Relaxed structures from a DFT study of the Σ43 (335)[1-10] symmetric tilt grain boundary in diamond-cubic C

They can include metastable forms and reference structures, such as a clean host or a free molecule. Learned potentials proposed many of the starting structures, and made any amorphous part.

One form of the boundary (C152), relaxed in r2SCAN:
152
Lattice="5.0347 0 0 1.2587 8.2536 0 0 0 21.1111" pbc="T T T"
C 2.509 7.278 0.215
C 5.043 7.275 0.213
C 3.786 0.549 0.389
C 1.249 0.552 0.39
C 1.259 5.177 0.78
C 3.776 5.178 0.768
C 1.259 6.704 0.924
C 3.776 6.712 0.881
C 2.518 3.06 1.292
C 5.033 3.059 1.286
C 2.519 4.598 1.46
C 5.033 4.599 1.457
C 1.25 0.94 1.873
C 3.784 0.937 1.872
C 1.254 2.473 1.944
C 3.78 2.469 1.944
C 3.776 7.097 2.36
C 1.259 7.096 2.469
C 2.517 0.397 2.555
C 5.035 0.377 2.591
C 2.525 4.974 2.993
C 5.027 4.979 2.991
C 2.557 6.519 3.108
C 4.995 6.522 3.107
C 3.782 2.845 3.379
C 1.253 2.856 3.378
C 3.782 4.34 3.622
C 1.253 4.36 3.62
C 5.036 0.782 4.112
C 2.515 0.883 4.085
C 5.039 2.337 4.122
C 2.512 2.376 4.103
C 2.926 7.003 4.522
C 4.627 7.005 4.522
C 1.304 0.261 4.77
C 3.73 0.265 4.769
C 3.779 4.121 5.158
C 1.257 4.183 5.154
C 2.512 3.279 5.405
C 5.04 3.261 5.409
C 2.592 6.224 5.783
C 4.963 6.228 5.783
C 3.779 5.287 6.045
C 1.258 5.44 6.014
C 1.301 0.467 6.356
C 3.733 0.471 6.356
C 2.932 7.3 6.776
C 4.621 7.302 6.776
C 2.514 2.731 6.887
C 5.038 2.693 6.877
C 5.036 1.085 6.984
C 2.515 1.196 6.992
C 3.781 4.816 7.531
C 1.255 4.873 7.515
C 1.254 3.293 7.595
C 3.781 3.27 7.608
C 2.526 5.382 8.232
C 5.027 5.387 8.234
C 2.564 6.914 8.162
C 4.989 6.917 8.163
C 5.035 0.771 8.546
C 2.517 0.795 8.584
C 1.259 7.501 8.744
C 3.776 7.508 8.869
C 1.255 2.899 9.115
C 3.78 2.887 9.12
C 1.252 1.366 9.244
C 3.783 1.36 9.249
C 2.519 4.993 9.699
C 5.034 4.994 9.701
C 2.518 3.461 9.815
C 5.034 3.462 9.82
C 1.259 7.12 10.251
C 3.776 7.129 10.307
C 1.259 5.573 10.367
C 3.776 5.574 10.379
C 1.25 0.978 10.769
C 3.785 0.975 10.771
C 2.508 7.704 10.944
C 5.045 7.702 10.946
C 2.518 3.076 11.324
C 5.035 3.077 11.336
C 2.518 1.541 11.437
C 5.034 1.549 11.479
C 1.26 5.194 11.841
C 3.775 5.194 11.848
C 1.261 3.654 12.013
C 3.774 3.655 12.016
C 2.509 7.316 12.428
C 5.043 7.313 12.428
C 2.513 5.785 12.5
C 5.039 5.78 12.5
C 2.518 1.157 12.916
C 5.034 1.157 13.024
C 1.258 7.876 13.147
C 3.777 7.857 13.11
C 1.266 3.275 13.546
C 3.768 3.28 13.548
C 1.298 1.732 13.662
C 3.736 1.735 13.663
C 2.512 5.408 13.935
C 5.04 5.398 13.934
C 2.512 3.913 14.177
C 5.04 3.893 14.176
C 3.778 7.37 14.641
C 1.254 5.917 14.678
C 3.781 5.878 14.658
C 1.257 7.471 14.668
C 1.666 1.249 15.077
C 3.367 1.251 15.078
C 2.563 7.988 15.325
C 4.99 7.992 15.325
C 2.514 4.133 15.714
C 5.036 4.071 15.71
C 1.253 4.993 15.964
C 3.781 4.975 15.961
C 1.331 2.026 16.339
C 3.701 2.029 16.339
C 5.035 2.814 16.57
C 2.514 2.966 16.601
C 2.56 7.783 16.912
C 4.992 7.786 16.912
C 1.672 0.951 17.332
C 3.361 0.953 17.332
C 3.779 5.522 17.443
C 1.255 5.56 17.432
C 3.778 7.058 17.547
C 1.257 7.168 17.54
C 2.512 3.438 18.086
C 5.038 3.38 18.07
C 2.512 4.983 18.164
C 5.039 4.96 18.151
C 1.305 1.337 18.718
C 3.729 1.34 18.718
C 1.266 2.867 18.79
C 3.767 2.871 18.788
C 1.258 7.482 19.102
C 3.776 7.459 19.139
C 5.034 0.752 19.3
C 2.518 0.746 19.425
C 2.513 5.366 19.676
C 5.038 5.354 19.671
C 2.51 6.893 19.804
C 5.041 6.888 19.8
C 1.259 3.259 20.257
C 3.775 3.261 20.254
C 1.259 4.791 20.376
C 3.775 4.792 20.371
C 5.034 1.134 20.806
C 2.517 1.124 20.863
C 2.518 2.68 20.935
C 5.034 2.681 20.923

One form of the boundary (C152), relaxed in r2SCAN:
152
Lattice="5.0347 0 0 -1.2587 8.2536 0 0 0 21.2424" pbc="T T T"
C 1.888 0.858 0.039
C 4.404 0.837 0.066
C 1.888 2.395 0.153
C 4.405 2.389 0.267
C -0.626 6.996 0.613
C 1.885 6.984 0.605
C 0.632 0.267 0.734
C 3.143 0.262 0.728
C 0.629 4.892 1.18
C 3.147 4.893 1.178
C 0.631 6.422 1.313
C 3.145 6.422 1.31
C 1.888 2.773 1.647
C 4.405 2.767 1.699
C -0.629 4.318 1.861
C 1.888 4.314 1.853
C 0.633 0.651 2.224
C 3.143 0.65 2.22
C 0.637 2.18 2.314
C 3.139 2.181 2.312
C 0.632 6.814 2.841
C 3.144 6.811 2.835
C 1.891 0.104 2.934
C 4.402 0.096 2.927
C -0.629 4.697 3.385
C 1.888 4.685 3.391
C -0.629 6.25 3.54
C 1.888 6.227 3.552
C 0.634 2.559 3.736
C 3.141 2.564 3.734
C 0.619 4.054 3.996
C 3.157 4.057 3.995
C 4.4 0.546 4.429
C 1.894 0.565 4.445
C 4.4 2.046 4.44
C 1.893 2.085 4.47
C -0.628 6.77 5.019
C 0.631 0.034 5.099
C 1.888 6.674 5.065
C 1.887 8.246 5.114
C 0.583 3.841 5.515
C 3.193 3.844 5.515
C 4.404 2.889 5.722
C 1.889 3.008 5.765
C 0.593 6.383 5.891
C 3.184 6.387 5.891
C 0.216 4.99 6.403
C 3.561 4.992 6.403
C 0.635 0.149 6.647
C 3.143 0.123 6.654
C 0.617 7.547 6.995
C 3.16 7.554 6.998
C 4.404 2.325 7.16
C 1.889 2.392 7.166
C 0.636 1.498 7.453
C 3.141 1.485 7.45
C 0.555 4.523 7.815
C 3.22 4.526 7.815
C 4.403 3.56 8.11
C 1.889 3.712 8.083
C 0.592 7.154 8.489
C 3.186 7.158 8.489
C 0.217 5.668 8.75
C 3.559 5.67 8.75
C 0.633 1.091 9.019
C 3.144 1.056 9.004
C 1.887 7.723 9.157
C -0.626 7.819 9.175
C 1.892 3.22 9.594
C 4.401 3.161 9.609
C 4.401 1.636 9.718
C 1.893 1.662 9.703
C 0.581 5.282 10.173
C 3.195 5.285 10.174
C 0.621 3.747 10.302
C 3.155 3.752 10.304
C -0.628 7.416 10.687
C 1.888 7.396 10.66
C 1.888 5.859 10.774
C -0.629 5.865 10.888
C 1.891 1.269 11.226
C 4.402 1.257 11.234
C 0.633 7.992 11.35
C 3.144 7.987 11.355
C 0.629 3.361 11.8
C 3.147 3.361 11.801
C 0.631 1.831 11.932
C 3.145 1.831 11.934
C -0.629 5.487 12.32
C 1.888 5.48 12.268
C 1.888 3.94 12.475
C 4.405 3.936 12.483
C 0.633 7.603 12.842
C 3.143 7.602 12.845
C 0.637 6.073 12.933
C 3.139 6.073 12.935
C 0.632 1.443 13.456
C 3.144 1.44 13.462
C -0.626 8.157 13.548
C 1.885 8.149 13.556
C 1.888 3.569 14.012
C 4.405 3.557 14.007
C 1.888 2.027 14.173
C 4.405 2.004 14.161
C 0.635 5.69 14.355
C 3.142 5.695 14.358
C 0.619 4.197 14.617
C 3.157 4.2 14.618
C -0.624 6.208 15.062
C 1.883 6.168 15.091
C -0.624 7.708 15.05
C 1.882 7.689 15.066
C 4.404 1.484 15.64
C 1.889 0.007 15.735
C 1.888 1.579 15.687
C 3.145 8.219 15.72
C 0.583 4.409 16.136
C 3.193 4.412 16.136
C -0.628 5.364 16.343
C 1.887 5.246 16.387
C 0.592 1.866 16.513
C 3.183 1.871 16.512
C 0.215 3.261 17.024
C 3.56 3.264 17.024
C 0.633 8.131 17.275
C 3.141 8.105 17.268
C 0.616 0.699 17.619
C 3.159 0.707 17.617
C -0.628 5.929 17.781
C 1.887 5.862 17.788
C 0.635 6.769 18.071
C 3.14 6.756 18.074
C 0.556 3.728 18.436
C 3.221 3.731 18.436
C 1.887 4.541 18.704
C -0.627 4.693 18.732
C 0.59 1.095 19.11
C 3.184 1.099 19.11
C 0.217 2.584 19.371
C 3.559 2.586 19.371
C 0.632 7.198 19.625
C 3.143 7.163 19.64
C 4.402 0.435 19.797
C 1.889 0.531 19.778
C 1.884 5.034 20.215
C -0.625 5.092 20.231
C -0.625 6.617 20.34
C 1.883 6.592 20.325
C 0.581 2.969 20.795
C 3.195 2.971 20.794
C 0.621 4.502 20.925
C 3.155 4.506 20.923

The cleaved cell (C152, net moment 4 μB), relaxed in r2SCAN:
152
Lattice="5.0347 0 0 1.2587 8.2536 0 0 0 34.1111" pbc="T T F"
C 0.463 2.318 6.704
C 1.958 2.398 6.677
C 5.072 1.018 6.888
C 2.46 1.18 6.921
C 2.414 3.698 7.11
C 5.026 3.63 7.161
C 3.109 7.174 7.159
C 4.482 7.227 7.168
C 1.315 0.317 7.29
C 3.718 0.494 7.341
C 3.741 4.134 7.478
C 1.222 4.358 7.481
C 2.62 6.245 8.267
C 4.955 6.271 8.267
C 1.256 5.503 8.43
C 3.779 5.265 8.471
C 1.301 0.457 8.979
C 3.733 0.488 8.987
C 2.944 7.283 9.334
C 4.618 7.296 9.333
C 5.039 1.067 9.603
C 2.515 1.176 9.615
C 2.524 2.646 9.645
C 5.042 2.6 9.624
C 1.258 4.85 10.012
C 3.788 4.781 10.025
C 1.258 3.268 10.131
C 3.79 3.238 10.163
C 2.53 5.344 10.745
C 5.032 5.352 10.746
C 2.566 6.874 10.714
C 4.996 6.881 10.714
C 2.518 0.744 11.195
C 5.04 0.724 11.156
C 1.264 7.456 11.315
C 3.779 7.461 11.436
C 1.259 2.869 11.717
C 3.785 2.857 11.724
C 1.255 1.329 11.839
C 3.786 1.323 11.842
C 2.522 4.956 12.241
C 5.038 4.959 12.243
C 2.522 3.43 12.394
C 5.039 3.431 12.399
C 1.263 7.077 12.818
C 1.263 5.534 12.918
C 3.779 5.535 12.93
C 3.78 7.085 12.873
C 1.254 0.941 13.355
C 3.788 0.937 13.356
C 2.512 7.664 13.514
C 5.048 7.661 13.515
C 2.521 3.042 13.904
C 5.039 3.043 13.916
C 2.521 1.505 14.018
C 5.038 1.513 14.061
C 1.263 5.156 14.402
C 3.778 5.156 14.408
C 1.264 3.619 14.588
C 3.777 3.62 14.591
C 2.513 7.278 14.996
C 5.046 7.275 14.997
C 2.516 5.747 15.063
C 5.042 5.742 15.063
C 2.521 1.121 15.494
C 5.037 1.122 15.602
C 1.261 7.839 15.717
C 3.78 7.82 15.681
C 1.269 3.239 16.121
C 3.771 3.244 16.122
C 1.301 1.696 16.239
C 3.739 1.699 16.24
C 2.515 5.371 16.501
C 5.043 5.361 16.499
C 2.514 3.877 16.749
C 5.042 3.857 16.748
C 3.784 5.842 17.224
C 1.256 5.881 17.244
C 3.781 7.336 17.21
C 1.26 7.436 17.237
C 1.668 1.215 17.654
C 3.37 1.217 17.654
C 2.565 7.955 17.895
C 4.992 7.959 17.895
C 5.038 4.035 18.281
C 2.516 4.097 18.284
C 3.783 4.94 18.527
C 1.255 4.958 18.53
C 1.332 1.991 18.917
C 3.703 1.994 18.918
C 5.037 2.779 19.148
C 2.515 2.931 19.175
C 2.562 7.751 19.478
C 4.994 7.755 19.478
C 1.674 0.916 19.913
C 3.362 0.919 19.913
C 1.256 5.527 19.995
C 3.781 5.489 20.005
C 3.78 7.028 20.106
C 1.258 7.138 20.1
C 5.039 3.346 20.653
C 2.513 3.403 20.659
C 5.04 4.927 20.715
C 2.514 4.95 20.72
C 1.306 1.303 21.306
C 3.729 1.307 21.305
C 1.273 2.829 21.371
C 3.762 2.834 21.369
C 3.777 7.433 21.699
C 1.259 7.453 21.66
C 5.034 0.716 21.887
C 2.519 0.722 22.022
C 2.515 5.334 22.222
C 5.038 5.322 22.231
C 2.515 6.869 22.341
C 5.038 6.865 22.337
C 1.267 3.222 22.843
C 3.767 3.224 22.842
C 1.272 4.748 22.911
C 3.762 4.751 22.91
C 5.034 1.099 23.415
C 2.518 1.107 23.49
C 5.034 2.634 23.489
C 2.517 2.66 23.574
C 2.514 7.252 23.911
C 5.038 7.254 23.909
C 1.252 0.534 24.12
C 3.782 0.534 24.123
C 1.262 5.158 24.447
C 3.772 5.16 24.446
C 1.253 6.635 24.426
C 3.781 6.638 24.423
C 5.034 3.04 24.941
C 5.034 4.542 24.919
C 2.517 3.079 25.112
C 2.517 4.622 25.178
C 1.249 0.936 25.694
C 3.784 0.94 25.715
C 1.227 2.509 25.749
C 3.806 2.509 25.754
C 2.512 0.365 26.279
C 5.038 0.354 26.285
C 2.517 5.07 26.806
C 1.271 7.324 26.824
C 3.762 7.33 26.82
C 0.751 3.211 27.018
C 4.282 3.212 27.019
C 2.518 6.597 26.957
C 5.033 6.67 27.14
C 1.196 4.481 27.289
C 3.837 4.481 27.29
C 5.033 5.322 27.434

The cleaved cell (C152), relaxed in r2SCAN:
152
Lattice="5.0347 0 0 1.2587 8.2536 0 0 0 34.1111" pbc="T T F"
C 2.517 1.214 6.68
C 1.323 0.387 6.765
C 3.711 0.386 6.766
C 2.517 2.627 6.883
C 5.035 2.551 7.001
C 3.025 7.362 7.054
C 4.528 7.361 7.055
C 5.035 1.018 7.173
C 1.246 3.233 7.19
C 3.788 3.231 7.189
C 1.257 4.274 8.281
C 3.777 4.263 8.286
C 2.547 6.763 8.366
C 5.005 6.763 8.368
C 2.523 5.121 8.616
C 5.029 5.119 8.622
C 5.035 0.785 8.836
C 1.259 7.42 8.992
C 2.518 0.755 9.063
C 3.776 7.427 9.141
C 1.253 1.42 9.537
C 3.782 1.42 9.537
C 1.262 3.063 9.583
C 3.773 3.063 9.581
C 2.518 5.018 10.148
C 5.034 5.015 10.152
C 2.517 3.515 10.316
C 5.034 3.511 10.318
C 1.259 7.137 10.567
C 3.776 7.134 10.636
C 1.259 5.612 10.766
C 3.776 5.607 10.784
C 1.243 1.023 11.129
C 3.791 1.022 11.129
C 2.506 7.739 11.265
C 5.046 7.739 11.265
C 2.518 1.573 11.812
C 2.517 3.107 11.769
C 5.034 3.107 11.78
C 5.034 1.58 11.863
C 1.26 5.234 12.246
C 3.775 5.231 12.255
C 1.26 3.688 12.444
C 3.774 3.688 12.448
C 2.509 7.353 12.783
C 5.043 7.351 12.783
C 2.513 5.824 12.893
C 5.039 5.82 12.892
C 2.518 1.186 13.295
C 5.034 1.186 13.407
C 1.258 7.912 13.511
C 3.777 7.894 13.472
C 1.298 1.764 14.049
C 1.266 3.312 13.957
C 3.768 3.316 13.96
C 3.736 1.766 14.051
C 2.512 5.449 14.33
C 5.041 5.438 14.328
C 5.04 3.931 14.581
C 2.512 3.951 14.582
C 3.781 5.917 15.049
C 3.778 7.407 15.019
C 1.257 7.508 15.046
C 1.254 5.957 15.069
C 1.666 1.283 15.463
C 3.367 1.285 15.464
C 2.563 8.026 15.705
C 4.989 8.03 15.705
C 5.037 4.113 16.106
C 2.514 4.174 16.11
C 1.254 5.035 16.358
C 3.781 5.016 16.355
C 1.331 2.063 16.726
C 3.702 2.066 16.727
C 5.036 2.852 16.962
C 2.514 3.003 16.992
C 2.561 7.819 17.297
C 4.992 7.823 17.297
C 1.672 0.988 17.719
C 3.362 0.99 17.719
C 1.256 5.599 17.821
C 3.779 5.561 17.831
C 3.779 7.096 17.934
C 1.257 7.206 17.927
C 5.038 3.417 18.463
C 2.513 3.474 18.479
C 2.513 5.022 18.549
C 5.039 4.999 18.537
C 1.305 1.373 19.108
C 3.729 1.376 19.107
C 1.267 2.901 19.184
C 3.768 2.906 19.182
C 1.258 7.521 19.491
C 3.777 7.498 19.528
C 5.034 0.79 19.691
C 2.518 0.783 19.816
C 5.039 5.392 20.048
C 2.514 5.404 20.054
C 2.511 6.932 20.192
C 5.041 6.927 20.188
C 1.26 3.294 20.654
C 3.775 3.296 20.652
C 1.26 4.83 20.747
C 3.776 4.831 20.743
C 5.034 1.171 21.2
C 2.518 1.162 21.257
C 2.518 2.712 21.339
C 5.034 2.713 21.326
C 2.509 7.319 21.72
C 5.043 7.316 21.719
C 1.248 0.592 21.895
C 3.787 0.591 21.894
C 1.259 5.215 22.246
C 3.776 5.217 22.238
C 1.259 6.741 22.421
C 3.776 6.749 22.385
C 2.518 3.094 22.818
C 5.034 3.094 22.811
C 2.519 4.638 22.909
C 5.035 4.639 22.905
C 1.25 0.977 23.387
C 3.785 0.977 23.388
C 1.254 2.505 23.489
C 3.781 2.505 23.492
C 3.776 7.136 23.882
C 2.517 0.429 24.048
C 1.259 7.132 23.985
C 5.035 0.408 24.092
C 2.524 5.021 24.442
C 5.029 5.026 24.438
C 2.558 6.551 24.614
C 4.993 6.554 24.611
C 1.254 4.402 24.931
C 3.781 4.398 24.928
C 1.253 2.912 24.968
C 3.782 2.912 24.977
C 2.517 0.886 25.618
C 5.035 0.779 25.667
C 2.514 2.406 25.698
C 5.039 2.367 25.726
C 2.94 7.005 26.126
C 4.612 7.005 26.125
C 1.307 0.211 26.176
C 3.727 0.211 26.176
C 2.512 3.188 27.04
C 5.041 3.183 27.047
C 2.561 5.932 27.136
C 4.993 5.933 27.135
C 1.258 3.861 27.319
C 3.777 3.769 27.406
C 3.777 5.22 27.431
C 1.26 5.348 27.351
